Relaxed structures: P-6m2 InSe(0001) on I4/mmm La2O2Te(101)

4 cells of InSe(0001) on 2 of La2O2Te(101), with [1-210] along [010]; the film is strained by +2.2% and −1.8% in the plane and −0.1% along its normal. The learned potential PET-MAD placed the film on the substrate, for up to three pairs of terminations. DFT then relaxed up to 6 Å on each side of the interface, with the rest of the substrate held and the rest of the film rigid, and the same atoms of each slab alone.

The interface (32 In, 20 La, 20 O, 32 Se and 10 Te atoms), relaxed in r2SCAN+rVV10:
114
Lattice="4.113 0 0 0 13.7021 0 0 0 64.8" pbc="T T F"
La 0 0.404 6.669
La 2.056 7.255 6.669
O 2.056 1.404 6.805
O 0 8.255 6.805
Te 0.001 4.809 7.728
Te 2.057 11.66 7.728
O 0 1.133 8.769
O 2.057 7.984 8.769
La 2.057 2.303 9.02
La 0 9.154 9.02
La 2.056 6.239 10.403
La 0 13.09 10.403
O 2.056 0.578 10.705
O 0 7.429 10.705
Te 0 3.704 11.677
Te 2.057 10.555 11.677
O 2.057 6.821 12.658
O 0 13.672 12.658
La 2.057 1.11 13.017
La 0 7.961 13.017
La 2.057 5.063 14.261
La 0 11.914 14.261
O 0 6.203 14.62
O 2.057 13.055 14.62
Te 0 2.469 15.601
Te 2.057 9.32 15.601
O 2.057 5.586 16.581
O 0 12.437 16.581
La 0 6.726 16.94
La 2.057 13.578 16.94
La 2.057 3.829 18.184
La 0 10.68 18.184
O 0 4.969 18.543
O 2.057 11.82 18.543
Te 0 1.235 19.524
Te 2.057 8.086 19.524
O 2.058 4.346 20.516
O 4.111 11.213 20.489
La 0.001 5.521 20.834
La 2.054 12.394 20.814
La 2.059 2.633 22.25
La 4.108 9.47 22.175
O 2.051 10.63 22.404
O 0.002 3.8 22.486
Te 4.111 0.105 23.475
Te 2.055 6.961 23.459
O 4.104 10.369 24.373
O 2.061 3.528 24.453
La 2.048 11.359 24.537
La 0.004 4.532 24.619
Se 0.109 2.274 27.387
Se 0.124 9.101 27.421
Se 2.166 5.673 27.486
Se 2.176 12.55 27.608
In 2.167 1.254 28.719
In 2.177 8.021 28.722
In 0.109 4.535 28.782
In 0.12 11.354 28.796
In 2.17 1.16 31.528
In 2.172 8.005 31.525
In 0.115 4.578 31.558
In 0.114 11.422 31.562
Se 0.115 2.26 32.798
Se 2.171 5.685 32.798
Se 0.115 9.111 32.798
Se 2.171 12.536 32.798
Se 2.17 1.125 35.923
Se 0.114 4.55 35.923
Se 2.17 7.976 35.923
Se 0.114 11.401 35.923
In 0.114 0.014 37.187
In 2.17 3.44 37.187
In 0.114 6.865 37.187
In 2.17 10.291 37.187
In 0.117 0.024 39.976
In 2.173 3.45 39.976
In 0.117 6.875 39.976
In 2.173 10.301 39.976
Se 2.173 1.134 41.239
Se 0.117 4.559 41.239
Se 2.173 7.985 41.239
Se 0.117 11.411 41.239
Se 0.112 2.251 44.366
Se 2.169 5.676 44.366
Se 0.112 9.102 44.366
Se 2.169 12.527 44.366
In 2.169 1.142 45.626
In 0.112 4.568 45.626
In 2.169 7.993 45.626
In 0.112 11.419 45.626
In 2.171 1.152 48.416
In 0.115 4.577 48.416
In 2.171 8.003 48.416
In 0.115 11.428 48.416
Se 0.115 2.26 49.678
Se 2.171 5.685 49.678
Se 0.115 9.111 49.678
Se 2.171 12.536 49.678
Se 2.17 1.125 52.804
Se 0.114 4.55 52.804
Se 2.17 7.976 52.804
Se 0.114 11.401 52.804
In 0.114 0.014 54.067
In 2.17 3.44 54.067
In 0.114 6.865 54.067
In 2.17 10.291 54.067
In 0.125 0.019 56.862
In 2.181 3.444 56.862
In 0.125 6.87 56.862
In 2.181 10.295 56.862
Se 2.181 1.127 58.126
Se 0.124 4.553 58.126
Se 2.181 7.979 58.126
Se 0.124 11.404 58.126

The strained slab of P-6m2 InSe(0001) alone (32 In and 32 Se atoms), relaxed in r2SCAN+rVV10:
64
Lattice="4.113 0 0 0 13.7021 0 0 0 44.8" pbc="T T F"
Se 0.114 2.272 7.075
Se 2.17 5.697 7.074
Se 0.114 9.123 7.074
Se 2.171 12.548 7.075
In 2.17 1.163 8.34
In 0.113 4.589 8.339
In 2.17 8.015 8.338
In 0.114 11.439 8.34
In 2.166 1.161 11.136
In 0.11 4.586 11.135
In 2.166 8.012 11.135
In 0.109 11.438 11.136
Se 0.109 2.269 12.398
Se 2.166 5.694 12.398
Se 0.109 9.12 12.398
Se 2.166 12.545 12.398
Se 2.165 1.134 15.523
Se 0.108 4.559 15.523
Se 2.165 7.985 15.523
Se 0.108 11.41 15.523
In 0.108 0.023 16.787
In 2.165 3.449 16.787
In 0.108 6.874 16.787
In 2.165 10.3 16.787
In 0.112 0.033 19.576
In 2.168 3.459 19.576
In 0.112 6.884 19.576
In 2.168 10.31 19.576
Se 2.168 1.143 20.839
Se 0.111 4.569 20.839
Se 2.168 7.994 20.839
Se 0.111 11.42 20.839
Se 0.107 2.26 23.966
Se 2.163 5.685 23.966
Se 0.107 9.111 23.966
Se 2.163 12.536 23.966
In 2.163 1.151 25.227
In 0.107 4.577 25.227
In 2.163 8.002 25.227
In 0.107 11.428 25.227
In 2.166 1.161 28.016
In 0.11 4.586 28.016
In 2.166 8.012 28.016
In 0.11 11.437 28.016
Se 0.109 2.269 29.279
Se 2.166 5.694 29.279
Se 0.109 9.12 29.279
Se 2.166 12.545 29.279
Se 2.165 1.134 32.404
Se 0.108 4.559 32.404
Se 2.165 7.985 32.404
Se 0.108 11.41 32.404
In 0.108 0.023 33.667
In 2.165 3.449 33.667
In 0.108 6.874 33.667
In 2.165 10.3 33.667
In 0.119 0.028 36.463
In 2.176 3.453 36.463
In 0.119 6.879 36.463
In 2.176 10.305 36.463
Se 2.175 1.137 37.727
Se 0.119 4.562 37.727
Se 2.175 7.988 37.727
Se 0.119 11.413 37.727
